Relaxed structures from a DFT study of SiFI2 adsorbed on Si-terminated CoSi2(111)

They can include metastable forms and reference structures, such as a clean host or a free molecule. Learned potentials proposed many of the starting structures, and made any amorphous part.

A slab (Co36FI2Si73), relaxed in rev-vdW-DF2 with the first 54 atoms held:
112
Lattice="11.3475 0 0 -5.6737 9.8272 0 0 0 27.5" pbc="T T F"
Si 0 2.184 6
Si 3.783 2.184 6
Si 7.565 2.184 6
Si -1.891 5.46 6
Si 1.891 5.46 6
Si 5.674 5.46 6
Si -3.782 8.735 6
Si 0 8.735 6
Si 3.783 8.735 6
Co 1.891 1.092 6.772
Co 5.674 1.092 6.772
Co 9.456 1.092 6.772
Co 0 4.368 6.772
Co 3.783 4.368 6.772
Co 7.565 4.368 6.772
Co -1.891 7.643 6.772
Co 1.891 7.643 6.772
Co 5.674 7.643 6.772
Si 0 0 7.544
Si 3.783 0 7.544
Si 7.565 0 7.544
Si -1.891 3.276 7.544
Si 1.891 3.276 7.544
Si 5.674 3.276 7.544
Si -3.783 6.552 7.544
Si 0 6.552 7.544
Si 3.783 6.552 7.544
Si 1.891 1.092 9.088
Si 5.674 1.092 9.088
Si 9.456 1.092 9.088
Si 0 4.368 9.088
Si 3.783 4.368 9.088
Si 7.565 4.368 9.088
Si -1.891 7.643 9.088
Si 1.891 7.643 9.088
Si 5.674 7.643 9.088
Co 0 0 9.861
Co 3.783 0 9.861
Co 7.565 0 9.861
Co -1.891 3.276 9.861
Co 1.891 3.276 9.861
Co 5.674 3.276 9.861
Co -3.783 6.552 9.861
Co 0 6.552 9.861
Co 3.783 6.552 9.861
Si 0 2.184 10.633
Si 3.783 2.184 10.633
Si 7.565 2.184 10.633
Si -1.891 5.46 10.633
Si 1.891 5.46 10.633
Si 5.674 5.46 10.633
Si -3.782 8.735 10.633
Si 0 8.735 10.633
Si 3.783 8.735 10.633
Si 1.931 3.247 12.196
Si -1.878 3.255 12.196
Si 5.698 3.258 12.19
Si -3.753 6.536 12.187
Si 3.808 6.535 12.186
Si 0.027 6.551 12.195
Si -5.645 9.813 12.187
Si -1.859 9.81 12.191
Si 1.918 9.817 12.187
Co 0.021 2.169 12.93
Co -1.865 5.449 12.933
Co 1.916 5.437 12.928
Co 5.698 5.448 12.927
Co -3.756 8.718 12.928
Co 3.81 8.724 12.929
Co 3.826 2.154 12.962
Co 7.57 2.164 12.956
Co 0.029 8.744 12.965
Si 1.91 1.076 13.699
Si 9.47 1.079 13.711
Si 0.017 4.354 13.704
Si 3.807 4.352 13.702
Si 7.583 4.358 13.704
Si -1.869 7.636 13.714
Si 1.915 7.632 13.68
Si 5.695 7.633 13.698
Si 5.698 1.08 13.796
Si 0.008 2.169 15.243
Si 1.908 5.435 15.239
Si -1.878 5.457 15.247
Si 5.692 5.471 15.229
Si -3.78 8.717 15.234
Si 3.821 8.715 15.235
Si 3.815 2.155 15.281
Si 7.57 2.177 15.272
Si 0.022 8.746 15.288
Co 1.903 1.082 15.992
Co 9.461 1.08 16.016
Co 0.01 4.353 16.011
Co 3.799 4.35 16
Co 7.578 4.365 16.004
Co -1.876 7.648 16.019
Co 1.91 7.623 15.961
Co 5.693 7.636 16.009
Co 5.702 1.085 16.27
Si -1.883 3.271 16.69
Si 1.895 3.273 16.678
Si 5.683 3.35 16.668
Si -3.77 6.546 16.707
Si 0.001 6.532 16.663
Si 3.8 6.537 16.674
Si -5.665 9.821 16.697
Si -1.944 9.791 16.705
Si 1.971 9.773 16.692
Si 5.804 1.136 18.505
F 6.706 2.277 19.234
I 1.321 8.949 19.585
I 3.672 1.243 19.842

A slab (Co36FI2Si73), relaxed in rev-vdW-DF2 with the first 54 atoms held:
112
Lattice="11.3475 0 0 -5.6737 9.8272 0 0 0 27.5" pbc="T T F"
Si 0 2.184 6
Si 3.783 2.184 6
Si 7.565 2.184 6
Si -1.891 5.46 6
Si 1.891 5.46 6
Si 5.674 5.46 6
Si -3.782 8.735 6
Si 0 8.735 6
Si 3.783 8.735 6
Co 1.891 1.092 6.772
Co 5.674 1.092 6.772
Co 9.456 1.092 6.772
Co 0 4.368 6.772
Co 3.783 4.368 6.772
Co 7.565 4.368 6.772
Co -1.891 7.643 6.772
Co 1.891 7.643 6.772
Co 5.674 7.643 6.772
Si 0 0 7.544
Si 3.783 0 7.544
Si 7.565 0 7.544
Si -1.891 3.276 7.544
Si 1.891 3.276 7.544
Si 5.674 3.276 7.544
Si -3.783 6.552 7.544
Si 0 6.552 7.544
Si 3.783 6.552 7.544
Si 1.891 1.092 9.088
Si 5.674 1.092 9.088
Si 9.456 1.092 9.088
Si 0 4.368 9.088
Si 3.783 4.368 9.088
Si 7.565 4.368 9.088
Si -1.891 7.643 9.088
Si 1.891 7.643 9.088
Si 5.674 7.643 9.088
Co 0 0 9.861
Co 3.783 0 9.861
Co 7.565 0 9.861
Co -1.891 3.276 9.861
Co 1.891 3.276 9.861
Co 5.674 3.276 9.861
Co -3.783 6.552 9.861
Co 0 6.552 9.861
Co 3.783 6.552 9.861
Si 0 2.184 10.633
Si 3.783 2.184 10.633
Si 7.565 2.184 10.633
Si -1.891 5.46 10.633
Si 1.891 5.46 10.633
Si 5.674 5.46 10.633
Si -3.782 8.735 10.633
Si 0 8.735 10.633
Si 3.783 8.735 10.633
Si -1.862 3.259 12.187
Si 1.919 3.275 12.195
Si 5.7 3.259 12.186
Si -3.753 6.537 12.186
Si 0.033 6.534 12.191
Si 3.81 6.541 12.187
Si -5.66 9.806 12.196
Si -1.851 9.798 12.196
Si 1.916 9.809 12.19
Co 0.027 2.173 12.933
Co 3.808 2.161 12.928
Co 7.59 2.172 12.927
Co -1.864 5.442 12.928
Co 5.702 5.448 12.929
Co -3.76 8.72 12.929
Co 1.92 5.468 12.965
Co 0.044 8.704 12.962
Co 3.788 8.715 12.957
Si 1.909 1.078 13.704
Si 5.698 1.076 13.702
Si 9.475 1.082 13.704
Si 0.022 4.36 13.714
Si 3.807 4.356 13.681
Si 7.587 4.356 13.698
Si -1.871 7.627 13.698
Si 5.688 7.63 13.71
Si 1.916 7.631 13.797
Si 0.014 2.18 15.247
Si 3.8 2.159 15.239
Si 7.584 2.195 15.23
Si -1.888 5.44 15.234
Si 5.713 5.438 15.235
Si -3.774 8.72 15.242
Si 1.914 5.47 15.289
Si 0.033 8.705 15.281
Si 3.789 8.728 15.272
Co 1.901 1.076 16.01
Co 5.691 1.073 16.001
Co 9.47 1.089 16.004
Co 3.802 4.347 15.961
Co 0.016 4.372 16.019
Co 7.585 4.359 16.009
Co -1.879 7.633 15.991
Co 5.679 7.63 16.015
Co 1.92 7.636 16.272
Si 7.575 0.073 16.667
Si -1.878 3.27 16.708
Si 1.894 3.256 16.663
Si 5.692 3.26 16.675
Si -3.773 6.544 16.696
Si -0.052 6.514 16.705
Si 3.864 6.496 16.693
Si -5.665 9.822 16.69
Si -1.887 9.823 16.678
Si 2.017 7.686 18.505
F 2.887 8.845 19.244
I 3.25 5.695 19.583
I -0.124 7.736 19.835

A slab (Co36FI2Si73), relaxed in rev-vdW-DF2 with the first 54 atoms held:
112
Lattice="11.3475 0 0 -5.6737 9.8272 0 0 0 27.5" pbc="T T F"
Si 0 2.184 6
Si 3.783 2.184 6
Si 7.565 2.184 6
Si -1.891 5.46 6
Si 1.891 5.46 6
Si 5.674 5.46 6
Si -3.782 8.735 6
Si 0 8.735 6
Si 3.783 8.735 6
Co 1.891 1.092 6.772
Co 5.674 1.092 6.772
Co 9.456 1.092 6.772
Co 0 4.368 6.772
Co 3.783 4.368 6.772
Co 7.565 4.368 6.772
Co -1.891 7.643 6.772
Co 1.891 7.643 6.772
Co 5.674 7.643 6.772
Si 0 0 7.544
Si 3.783 0 7.544
Si 7.565 0 7.544
Si -1.891 3.276 7.544
Si 1.891 3.276 7.544
Si 5.674 3.276 7.544
Si -3.783 6.552 7.544
Si 0 6.552 7.544
Si 3.783 6.552 7.544
Si 1.891 1.092 9.088
Si 5.674 1.092 9.088
Si 9.456 1.092 9.088
Si 0 4.368 9.088
Si 3.783 4.368 9.088
Si 7.565 4.368 9.088
Si -1.891 7.643 9.088
Si 1.891 7.643 9.088
Si 5.674 7.643 9.088
Co 0 0 9.861
Co 3.783 0 9.861
Co 7.565 0 9.861
Co -1.891 3.276 9.861
Co 1.891 3.276 9.861
Co 5.674 3.276 9.861
Co -3.783 6.552 9.861
Co 0 6.552 9.861
Co 3.783 6.552 9.861
Si 0 2.184 10.633
Si 3.783 2.184 10.633
Si 7.565 2.184 10.633
Si -1.891 5.46 10.633
Si 1.891 5.46 10.633
Si 5.674 5.46 10.633
Si -3.782 8.735 10.633
Si 0 8.735 10.633
Si 3.783 8.735 10.633
Si -1.864 3.256 12.187
Si 1.923 3.258 12.187
Si 5.706 3.273 12.196
Si -3.754 6.535 12.19
Si 0.03 6.537 12.187
Si 3.815 6.537 12.19
Si -5.645 9.806 12.19
Si -1.873 9.8 12.196
Si 1.934 9.802 12.197
Co 0.026 2.168 12.927
Co 3.814 2.165 12.928
Co 7.592 2.165 12.934
Co -1.863 5.443 12.924
Co 1.918 5.444 12.927
Co 0.03 8.721 12.934
Co 5.701 5.466 12.961
Co -3.775 8.708 12.961
Co 3.827 8.71 12.959
Si 1.912 1.078 13.694
Si 5.697 1.079 13.713
Si 9.482 1.077 13.71
Si 0.022 4.355 13.695
Si 3.804 4.356 13.694
Si 7.589 4.356 13.703
Si -1.869 7.628 13.702
Si 1.917 7.628 13.71
Si 5.695 7.631 13.794
Si 0.019 2.193 15.231
Si 3.804 2.171 15.242
Si 7.589 2.168 15.249
Si -1.852 5.437 15.228
Si 1.893 5.439 15.232
Si 0.026 8.722 15.249
Si 5.697 5.467 15.284
Si -3.777 8.711 15.284
Si 3.817 8.716 15.277
Co 1.909 1.082 15.986
Co 5.691 1.082 16.024
Co 9.479 1.078 16.013
Co 0.017 4.357 16.003
Co 3.8 4.357 15.985
Co 7.589 4.358 15.998
Co -1.87 7.627 15.997
Co 1.915 7.63 16.013
Co 5.692 7.632 16.268
Si 0.02 0.062 16.677
Si -1.874 3.269 16.701
Si 1.905 3.267 16.685
Si 5.691 3.268 16.678
Si -3.702 6.505 16.693
Si 0.014 6.54 16.701
Si 3.739 6.503 16.677
Si -1.876 9.817 16.679
Si 1.901 9.821 16.7
Si 5.623 7.67 18.539
F 4.34 8.427 19.192
I 5.504 5.461 19.763
I -3.848 8.834 19.768

A slab (Co36FI2Si73), relaxed in rev-vdW-DF2 with the first 54 atoms held:
112
Lattice="11.3475 0 0 -5.6737 9.8272 0 0 0 27.5" pbc="T T F"
Si 0 2.184 6
Si 3.783 2.184 6
Si 7.565 2.184 6
Si -1.891 5.46 6
Si 1.891 5.46 6
Si 5.674 5.46 6
Si -3.782 8.735 6
Si 0 8.735 6
Si 3.783 8.735 6
Co 1.891 1.092 6.772
Co 5.674 1.092 6.772
Co 9.456 1.092 6.772
Co 0 4.368 6.772
Co 3.783 4.368 6.772
Co 7.565 4.368 6.772
Co -1.891 7.643 6.772
Co 1.891 7.643 6.772
Co 5.674 7.643 6.772
Si 0 0 7.544
Si 3.783 0 7.544
Si 7.565 0 7.544
Si -1.891 3.276 7.544
Si 1.891 3.276 7.544
Si 5.674 3.276 7.544
Si -3.783 6.552 7.544
Si 0 6.552 7.544
Si 3.783 6.552 7.544
Si 1.891 1.092 9.088
Si 5.674 1.092 9.088
Si 9.456 1.092 9.088
Si 0 4.368 9.088
Si 3.783 4.368 9.088
Si 7.565 4.368 9.088
Si -1.891 7.643 9.088
Si 1.891 7.643 9.088
Si 5.674 7.643 9.088
Co 0 0 9.861
Co 3.783 0 9.861
Co 7.565 0 9.861
Co -1.891 3.276 9.861
Co 1.891 3.276 9.861
Co 5.674 3.276 9.861
Co -3.783 6.552 9.861
Co 0 6.552 9.861
Co 3.783 6.552 9.861
Si 0 2.184 10.633
Si 3.783 2.184 10.633
Si 7.565 2.184 10.633
Si -1.891 5.46 10.633
Si 1.891 5.46 10.633
Si 5.674 5.46 10.633
Si -3.782 8.735 10.633
Si 0 8.735 10.633
Si 3.783 8.735 10.633
Si -1.862 3.258 12.187
Si 1.916 3.275 12.196
Si 5.701 3.257 12.186
Si -3.755 6.537 12.186
Si 0.028 6.539 12.19
Si 3.805 6.533 12.187
Si -5.659 9.803 12.195
Si -1.846 9.807 12.196
Si 1.923 9.808 12.191
Co 0.023 2.166 12.933
Co 3.806 2.172 12.929
Co 7.594 2.169 12.928
Co -1.868 5.444 12.927
Co 5.698 5.441 12.929
Co -3.75 8.725 12.928
Co 1.911 5.465 12.957
Co 0.049 8.712 12.962
Co 3.79 8.706 12.965
Si 1.912 1.083 13.704
Si 5.697 1.083 13.698
Si 9.474 1.076 13.714
Si 0.018 4.356 13.704
Si 3.801 4.362 13.71
Si 7.586 4.354 13.698
Si -1.865 7.63 13.702
Si 5.696 7.628 13.68
Si 1.914 7.628 13.796
Si 0.01 2.173 15.247
Si 3.8 2.184 15.242
Si 7.583 2.191 15.234
Si -1.891 5.438 15.23
Si 5.712 5.436 15.235
Si -3.752 8.732 15.239
Si 1.901 5.458 15.272
Si 0.043 8.721 15.282
Si 3.785 8.711 15.288
Co 1.909 1.09 16.01
Co 5.689 1.087 15.99
Co 9.46 1.076 16.019
Co 0.01 4.357 16.004
Co 3.796 4.369 16.015
Co 7.582 4.355 16.009
Co -1.866 7.637 16.001
Co 5.702 7.636 15.961
Co 1.913 7.623 16.272
Si 0.018 0.007 16.663
Si 7.571 0.064 16.706
Si -1.88 3.268 16.708
Si 1.9 3.271 16.689
Si 5.685 3.271 16.696
Si -3.76 6.544 16.675
Si -0.058 6.506 16.668
Si 3.871 6.509 16.693
Si -1.886 9.825 16.678
Si 1.922 7.516 18.505
F 1.344 6.189 19.247
I 4.263 7.435 19.583
I 0.819 9.357 19.83

A slab (Co36FI2Si73), relaxed in rev-vdW-DF2 with the first 54 atoms held:
112
Lattice="11.3475 0 0 -5.6737 9.8272 0 0 0 27.5" pbc="T T F"
Si 0 2.184 6
Si 3.783 2.184 6
Si 7.565 2.184 6
Si -1.891 5.46 6
Si 1.891 5.46 6
Si 5.674 5.46 6
Si -3.782 8.735 6
Si 0 8.735 6
Si 3.783 8.735 6
Co 1.891 1.092 6.772
Co 5.674 1.092 6.772
Co 9.456 1.092 6.772
Co 0 4.368 6.772
Co 3.783 4.368 6.772
Co 7.565 4.368 6.772
Co -1.891 7.643 6.772
Co 1.891 7.643 6.772
Co 5.674 7.643 6.772
Si 0 0 7.544
Si 3.783 0 7.544
Si 7.565 0 7.544
Si -1.891 3.276 7.544
Si 1.891 3.276 7.544
Si 5.674 3.276 7.544
Si -3.783 6.552 7.544
Si 0 6.552 7.544
Si 3.783 6.552 7.544
Si 1.891 1.092 9.088
Si 5.674 1.092 9.088
Si 9.456 1.092 9.088
Si 0 4.368 9.088
Si 3.783 4.368 9.088
Si 7.565 4.368 9.088
Si -1.891 7.643 9.088
Si 1.891 7.643 9.088
Si 5.674 7.643 9.088
Co 0 0 9.861
Co 3.783 0 9.861
Co 7.565 0 9.861
Co -1.891 3.276 9.861
Co 1.891 3.276 9.861
Co 5.674 3.276 9.861
Co -3.783 6.552 9.861
Co 0 6.552 9.861
Co 3.783 6.552 9.861
Si 0 2.184 10.633
Si 3.783 2.184 10.633
Si 7.565 2.184 10.633
Si -1.891 5.46 10.633
Si 1.891 5.46 10.633
Si 5.674 5.46 10.633
Si -3.782 8.735 10.633
Si 0 8.735 10.633
Si 3.783 8.735 10.633
Si -1.86 3.257 12.194
Si 1.925 3.256 12.193
Si 5.704 3.258 12.178
Si -3.75 6.533 12.193
Si 0.034 6.532 12.188
Si 3.815 6.532 12.193
Si -5.641 9.808 12.191
Si -1.858 9.807 12.193
Si 1.921 9.808 12.193
Co 0.03 2.166 12.944
Co 3.811 2.164 12.947
Co 7.593 2.166 12.949
Co -1.855 5.447 12.929
Co 1.915 5.445 12.93
Co 5.703 5.444 12.95
Co -3.753 8.72 12.945
Co 0.028 8.709 12.932
Co 3.811 8.718 12.942
Si 1.914 1.078 13.712
Si 5.697 1.072 13.69
Si 9.481 1.077 13.703
Si 0.024 4.354 13.712
Si 3.801 4.355 13.689
Si 7.594 4.356 13.686
Si -1.868 7.628 13.715
Si 1.915 7.629 13.715
Si 5.697 7.631 13.706
Si -1.856 5.451 15.241
Si 1.903 5.452 15.244
Si 0.023 8.707 15.244
Si 0.027 2.174 15.262
Si 3.807 2.17 15.27
Si 7.588 2.168 15.277
Si 5.696 5.446 15.276
Si -3.753 8.72 15.263
Si 3.804 8.719 15.26
Co 1.915 1.08 16.02
Co 5.693 1.059 15.973
Co 9.48 1.078 16.003
Co 0.021 4.361 16.021
Co 3.787 4.362 15.97
Co 7.602 4.364 15.967
Co -1.865 7.625 16.024
Co 1.91 7.628 16.025
Co 5.697 7.633 16.007
Si -1.877 3.274 16.673
Si 1.906 3.273 16.681
Si 5.697 3.268 16.675
Si -3.76 6.535 16.674
Si 0.017 6.541 16.716
Si 3.795 6.537 16.678
Si -5.658 9.818 16.683
Si -1.869 9.811 16.68
Si 1.902 9.815 16.677
Si 5.633 3.22 19.018
F 4.308 2.462 19.538
I 7.546 1.994 20.005
I 5.552 5.486 20.016
